Relaxed structures from a DFT study of CH2CC adsorbed on Mo(321)

They can include metastable forms and reference structures, such as a clean host or a free molecule. Learned potentials proposed many of the starting structures, and made any amorphous part.

A slab (C3H2Mo66), relaxed in rev-vdW-DF2 with the first 30 atoms held:
71
Lattice="9.9571 0 0 -1.9914 11.1768 0 0 0 25" pbc="T T F"
Mo 0 0 6
Mo 7.966 1.863 6
Mo 5.974 3.726 6
Mo 3.983 5.588 6
Mo 1.991 7.451 6
Mo 0 9.314 6
Mo 2.987 0.532 6.841
Mo 0.996 2.395 6.841
Mo 8.961 4.258 6.841
Mo 6.97 6.121 6.841
Mo 4.978 7.983 6.841
Mo 2.987 9.846 6.841
Mo 5.974 1.065 7.683
Mo 3.983 2.927 7.683
Mo 1.991 4.79 7.683
Mo 0 6.653 7.683
Mo 7.966 8.516 7.683
Mo 5.974 10.379 7.683
Mo 8.961 1.597 8.525
Mo 6.97 3.46 8.525
Mo 4.978 5.322 8.525
Mo 2.987 7.185 8.525
Mo 0.996 9.048 8.525
Mo -0.996 10.911 8.525
Mo 3.983 0.266 9.366
Mo 1.991 2.129 9.366
Mo 0 3.992 9.366
Mo 7.966 5.854 9.366
Mo 5.974 7.717 9.366
Mo 3.983 9.58 9.366
Mo 6.991 0.789 10.219
Mo 5.001 2.655 10.217
Mo 2.999 4.521 10.221
Mo 1.005 6.382 10.194
Mo -0.977 8.245 10.219
Mo 6.989 10.112 10.213
Mo 0.041 1.306 11.073
Mo 8.008 3.168 11.074
Mo 6.008 5.045 11.081
Mo 4.02 6.886 11.064
Mo 2.027 8.756 11.07
Mo 0.036 10.621 11.066
Mo 3.025 1.828 11.9
Mo 1.012 3.713 11.918
Mo -0.984 5.579 11.866
Mo 7.025 7.452 11.881
Mo 5.016 9.267 11.918
Mo 3.025 11.154 11.905
Mo 1.971 6.124 12.735
Mo 7.987 0.517 12.762
Mo 6.008 2.383 12.779
Mo 4.034 4.219 12.778
Mo 0.026 7.973 12.757
Mo 7.988 9.85 12.775
Mo 0.975 1.051 13.491
Mo 8.974 2.945 13.488
Mo 6.983 4.816 13.476
Mo 2.96 8.58 13.501
Mo 0.971 10.403 13.489
Mo 4.888 6.63 13.582
Mo 3.958 1.555 14.241
Mo 2.064 3.487 14.234
Mo 7.924 7.173 14.225
Mo 5.948 9.008 14.22
Mo 3.963 10.891 14.223
Mo -0.093 5.406 14.323
C 3.25 5.743 14.475
C 2.098 5.393 15.206
C 1.16 6.065 16.053
H 1.3 7.13 16.279
H 0.73 5.471 16.875

A slab (C3H2Mo66), relaxed in rev-vdW-DF2 with the first 30 atoms held:
71
Lattice="9.9571 0 0 -1.9914 11.1768 0 0 0 25" pbc="T T F"
Mo 0 0 6
Mo 7.966 1.863 6
Mo 5.974 3.726 6
Mo 3.983 5.588 6
Mo 1.991 7.451 6
Mo 0 9.314 6
Mo 2.987 0.532 6.841
Mo 0.996 2.395 6.841
Mo 8.961 4.258 6.841
Mo 6.97 6.121 6.841
Mo 4.978 7.983 6.841
Mo 2.987 9.846 6.841
Mo 5.974 1.065 7.683
Mo 3.983 2.927 7.683
Mo 1.991 4.79 7.683
Mo 0 6.653 7.683
Mo 7.966 8.516 7.683
Mo 5.974 10.379 7.683
Mo 8.961 1.597 8.525
Mo 6.97 3.46 8.525
Mo 4.978 5.322 8.525
Mo 2.987 7.185 8.525
Mo 0.996 9.048 8.525
Mo -0.996 10.911 8.525
Mo 3.983 0.266 9.366
Mo 1.991 2.129 9.366
Mo 0 3.992 9.366
Mo 7.966 5.854 9.366
Mo 5.974 7.717 9.366
Mo 3.983 9.58 9.366
Mo 6.99 0.784 10.242
Mo 4.996 2.651 10.213
Mo 3.007 4.515 10.212
Mo 1.022 6.368 10.194
Mo -0.983 8.253 10.229
Mo 6.993 10.093 10.203
Mo 0.032 1.308 11.075
Mo 7.996 3.174 11.062
Mo 6.011 5.031 11.075
Mo 4.029 6.894 11.065
Mo 2.038 8.766 11.059
Mo 0.035 10.618 11.085
Mo 3.024 1.825 11.919
Mo 1.038 3.704 11.899
Mo -0.966 5.547 11.904
Mo 7.017 7.451 11.922
Mo 5.024 9.3 11.909
Mo 3.027 11.165 11.895
Mo 0.098 7.877 12.724
Mo 7.93 0.535 12.753
Mo 5.974 2.404 12.793
Mo 4.009 4.231 12.762
Mo 2.039 6.084 12.771
Mo 7.988 9.941 12.846
Mo 8.901 2.973 13.484
Mo 6.927 4.814 13.5
Mo 4.974 6.681 13.507
Mo 2.986 8.512 13.469
Mo 0.932 10.329 13.541
Mo 0.927 1.174 13.558
Mo 3.94 1.547 14.233
Mo 1.976 3.45 14.227
Mo -0.048 5.268 14.232
Mo 8.028 7.265 14.247
Mo 3.904 10.866 14.221
Mo 5.838 8.998 14.29
C -0.577 9.038 14.37
C 8.106 9.338 14.972
C 7.851 10.764 15.099
H 0.787 0.149 15.494
H 6.923 11.115 15.569

A slab (C3H2Mo66), relaxed in rev-vdW-DF2 with the first 30 atoms held:
71
Lattice="9.9571 0 0 -1.9914 11.1768 0 0 0 25" pbc="T T F"
Mo 0 0 6
Mo 7.966 1.863 6
Mo 5.974 3.726 6
Mo 3.983 5.588 6
Mo 1.991 7.451 6
Mo 0 9.314 6
Mo 2.987 0.532 6.841
Mo 0.996 2.395 6.841
Mo 8.961 4.258 6.841
Mo 6.97 6.121 6.841
Mo 4.978 7.983 6.841
Mo 2.987 9.846 6.841
Mo 5.974 1.065 7.683
Mo 3.983 2.927 7.683
Mo 1.991 4.79 7.683
Mo 0 6.653 7.683
Mo 7.966 8.516 7.683
Mo 5.974 10.379 7.683
Mo 8.961 1.597 8.525
Mo 6.97 3.46 8.525
Mo 4.978 5.322 8.525
Mo 2.987 7.185 8.525
Mo 0.996 9.048 8.525
Mo -0.996 10.911 8.525
Mo 3.983 0.266 9.366
Mo 1.991 2.129 9.366
Mo 0 3.992 9.366
Mo 7.966 5.854 9.366
Mo 5.974 7.717 9.366
Mo 3.983 9.58 9.366
Mo 6.983 0.786 10.211
Mo 4.995 2.654 10.209
Mo 3.005 4.521 10.231
Mo 1.015 6.373 10.206
Mo -0.972 8.239 10.221
Mo 6.989 10.109 10.208
Mo 0.035 1.3 11.066
Mo 8.003 3.161 11.057
Mo 6.015 5.038 11.073
Mo 4.028 6.904 11.072
Mo 2.023 8.757 11.081
Mo 0.046 10.622 11.07
Mo 3.011 1.842 11.924
Mo 1.023 3.692 11.867
Mo -0.957 5.563 11.897
Mo 7.031 7.439 11.883
Mo 5.015 9.28 11.919
Mo 3.02 11.166 11.913
Mo 7.988 0.518 12.758
Mo 6.004 2.387 12.77
Mo 4.032 4.227 12.771
Mo 1.979 6.109 12.757
Mo 0.014 7.979 12.766
Mo 7.988 9.843 12.775
Mo 0.94 1.078 13.495
Mo 8.969 2.92 13.488
Mo 6.995 4.771 13.464
Mo 4.956 6.626 13.534
Mo 0.963 10.405 13.502
Mo 2.946 8.586 13.601
Mo 3.946 1.562 14.238
Mo -0.056 5.275 14.213
Mo 7.919 7.172 14.197
Mo 5.985 9.045 14.213
Mo 3.967 10.935 14.238
Mo 1.994 3.467 14.294
C 3.055 6.788 14.537
C 3.44 5.448 14.743
C 3.212 4.542 15.849
H 4.083 3.966 16.184
H 2.597 4.918 16.682

A slab (C3H2Mo66), relaxed in rev-vdW-DF2 with the first 30 atoms held:
71
Lattice="9.9571 0 0 -1.9914 11.1768 0 0 0 25" pbc="T T F"
Mo 0 0 6
Mo 7.966 1.863 6
Mo 5.974 3.726 6
Mo 3.983 5.588 6
Mo 1.991 7.451 6
Mo 0 9.314 6
Mo 2.987 0.532 6.841
Mo 0.996 2.395 6.841
Mo 8.961 4.258 6.841
Mo 6.97 6.121 6.841
Mo 4.978 7.983 6.841
Mo 2.987 9.846 6.841
Mo 5.974 1.065 7.683
Mo 3.983 2.927 7.683
Mo 1.991 4.79 7.683
Mo 0 6.653 7.683
Mo 7.966 8.516 7.683
Mo 5.974 10.379 7.683
Mo 8.961 1.597 8.525
Mo 6.97 3.46 8.525
Mo 4.978 5.322 8.525
Mo 2.987 7.185 8.525
Mo 0.996 9.048 8.525
Mo -0.996 10.911 8.525
Mo 3.983 0.266 9.366
Mo 1.991 2.129 9.366
Mo 0 3.992 9.366
Mo 7.966 5.854 9.366
Mo 5.974 7.717 9.366
Mo 3.983 9.58 9.366
Mo 6.99 0.795 10.213
Mo 5 2.653 10.214
Mo 3.014 4.513 10.208
Mo 1.007 6.39 10.233
Mo -0.978 8.244 10.196
Mo 6.986 10.106 10.221
Mo 0.035 1.308 11.063
Mo 8.007 3.168 11.069
Mo 6.018 5.029 11.071
Mo 4.023 6.907 11.068
Mo 2.029 8.747 11.071
Mo 0.031 10.614 11.073
Mo 3.027 1.846 11.902
Mo 1.035 3.69 11.902
Mo -0.964 5.582 11.921
Mo 6.984 7.446 11.883
Mo 5.026 9.316 11.891
Mo 3.021 11.138 11.912
Mo 7.976 0.536 12.78
Mo 5.993 2.375 12.768
Mo 4.029 4.236 12.776
Mo 2.086 6.029 12.757
Mo -0.001 8.001 12.828
Mo 7.972 9.842 12.762
Mo 0.95 1.094 13.494
Mo 8.925 2.919 13.492
Mo 6.985 4.814 13.483
Mo 4.991 6.679 13.467
Mo 0.953 10.482 13.49
Mo 2.917 8.493 13.559
Mo 3.969 1.584 14.227
Mo 1.944 3.418 14.243
Mo 5.943 9.016 14.232
Mo 3.941 10.865 14.223
Mo 0.054 5.316 14.255
Mo 7.869 7.245 14.28
C 1.397 7.349 14.429
C 0.125 7.454 15.003
C -0.496 6.789 16.084
H 8.463 7.108 16.466
H 0.098 6.328 16.884

A slab (C3H2Mo66), relaxed in rev-vdW-DF2 with the first 30 atoms held:
71
Lattice="9.9571 0 0 -1.9914 11.1768 0 0 0 25" pbc="T T F"
Mo 0 0 6
Mo 7.966 1.863 6
Mo 5.974 3.726 6
Mo 3.983 5.588 6
Mo 1.991 7.451 6
Mo 0 9.314 6
Mo 2.987 0.532 6.841
Mo 0.996 2.395 6.841
Mo 8.961 4.258 6.841
Mo 6.97 6.121 6.841
Mo 4.978 7.983 6.841
Mo 2.987 9.846 6.841
Mo 5.974 1.065 7.683
Mo 3.983 2.927 7.683
Mo 1.991 4.79 7.683
Mo 0 6.653 7.683
Mo 7.966 8.516 7.683
Mo 5.974 10.379 7.683
Mo 8.961 1.597 8.525
Mo 6.97 3.46 8.525
Mo 4.978 5.322 8.525
Mo 2.987 7.185 8.525
Mo 0.996 9.048 8.525
Mo -0.996 10.911 8.525
Mo 3.983 0.266 9.366
Mo 1.991 2.129 9.366
Mo 0 3.992 9.366
Mo 7.966 5.854 9.366
Mo 5.974 7.717 9.366
Mo 3.983 9.58 9.366
Mo 6.991 0.786 10.213
Mo 5.004 2.651 10.2
Mo 3.001 4.521 10.223
Mo 1.018 6.374 10.22
Mo -0.98 8.237 10.227
Mo 6.987 10.101 10.223
Mo 6.036 5.025 11.039
Mo 2.016 8.761 11.046
Mo 0.034 1.303 11.074
Mo 8.018 3.158 11.073
Mo 4.014 6.894 11.063
Mo 0.023 10.62 11.075
Mo 5.002 0.003 11.891
Mo 3.014 1.822 11.895
Mo 1.035 3.702 11.911
Mo -0.939 5.569 11.907
Mo 7.014 7.461 11.922
Mo 4.995 9.282 11.928
Mo 4.045 4.161 12.719
Mo 7.994 0.476 12.783
Mo 6.034 2.379 12.757
Mo 0.009 7.976 12.761
Mo 7.979 9.85 12.792
Mo 2.059 6.14 12.87
Mo 0.968 1.083 13.503
Mo 8.976 2.946 13.498
Mo 6.99 4.781 13.482
Mo 5.009 6.488 13.451
Mo 2.926 8.645 13.506
Mo 0.943 10.411 13.491
Mo 3.947 1.585 14.239
Mo 2.038 3.436 14.23
Mo 7.94 7.149 14.209
Mo 3.929 11.008 14.246
Mo -0.018 5.308 14.253
Mo 5.685 8.944 14.368
C 3.185 6.77 14.684
C 4.171 7.722 15.043
C 2.193 5.786 15.224
H 2.724 4.937 15.748
H 1.497 6.258 15.953
